Relaxed structures from a DFT study of the reaction Ni(CH2CHCH2)(Cp)* → Ni(CH2CHCH2)* + (Cp)* on Al/Ni-terminated NiAl(110) precovered with 2.1 CH2CHCH2 per nm²

They can include metastable forms and reference structures, such as a clean host or a free molecule. Learned potentials proposed many of the starting structures, and made any amorphous part.

A slab (Al32C6H10Ni32), relaxed in rev-vdW-DF2 with the first 32 atoms held:
80
Lattice="9.9787 0 0 -3.3262 9.408 0 0 0 25" pbc="T T F"
Ni 0 0 6
Al 2.495 0 6
Ni 4.989 0 6
Al 7.484 0 6
Al -0.832 2.352 6
Ni 1.663 2.352 6
Al 4.158 2.352 6
Ni 6.652 2.352 6
Ni -1.663 4.704 6
Al 0.832 4.704 6
Ni 3.326 4.704 6
Al 5.821 4.704 6
Al -2.495 7.056 6
Ni 0 7.056 6
Al 2.495 7.056 6
Ni 4.989 7.056 6
Al 0.832 1.176 8.037
Ni 3.326 1.176 8.037
Al 5.821 1.176 8.037
Ni 8.316 1.176 8.037
Ni 0 3.528 8.037
Al 2.495 3.528 8.037
Ni 4.989 3.528 8.037
Al 7.484 3.528 8.037
Al -0.832 5.88 8.037
Ni 1.663 5.88 8.037
Al 4.158 5.88 8.037
Ni 6.653 5.88 8.037
Ni -1.663 8.232 8.037
Al 0.832 8.232 8.037
Ni 3.326 8.232 8.037
Al 5.821 8.232 8.037
Ni 4.991 0 10.033
Al 4.162 2.349 10.029
Ni 6.667 2.332 10.046
Ni 1.668 2.361 10.044
Ni 3.328 4.704 10.035
Ni 4.987 7.046 10.043
Ni -0.012 7.074 10.046
Al 2.493 7.058 10.029
Ni -3.325 9.407 10.028
Al 7.486 0.017 10.074
Al -0.819 2.358 10.104
Ni -1.662 4.703 10.083
Al 0.828 4.677 10.088
Al 5.827 4.729 10.088
Al 7.473 7.049 10.104
Al -0.831 9.39 10.073
Al 0.901 1.135 12.026
Ni 3.354 1.208 11.972
Ni 4.964 3.482 11.969
Al 7.422 3.525 12.028
Al -0.765 5.88 12.028
Ni 1.693 5.923 11.968
Ni 3.303 8.198 11.973
Al 5.755 8.269 12.027
Al 5.813 1.152 12.149
Al 2.505 3.542 12.139
Al 4.152 5.864 12.14
Al 0.845 8.254 12.148
Ni 8.359 1.193 12.162
Ni -1.699 8.213 12.162
Ni -0.021 3.527 12.253
Ni 6.68 5.877 12.254
C 8.689 1.484 14.163
C -0.982 2.911 14.196
C 7.655 6.494 14.195
C -2.012 7.92 14.164
C 0.318 3.461 14.303
C 6.354 5.946 14.306
H 8.148 3.579 14.405
H -1.476 5.823 14.401
H 9.508 0.866 14.557
H 7.744 1.217 14.649
H 1.131 2.791 14.603
H 5.543 6.618 14.608
H -1.065 8.183 14.647
H -2.828 8.54 14.562
H 0.432 4.484 14.668
H 6.239 4.924 14.671
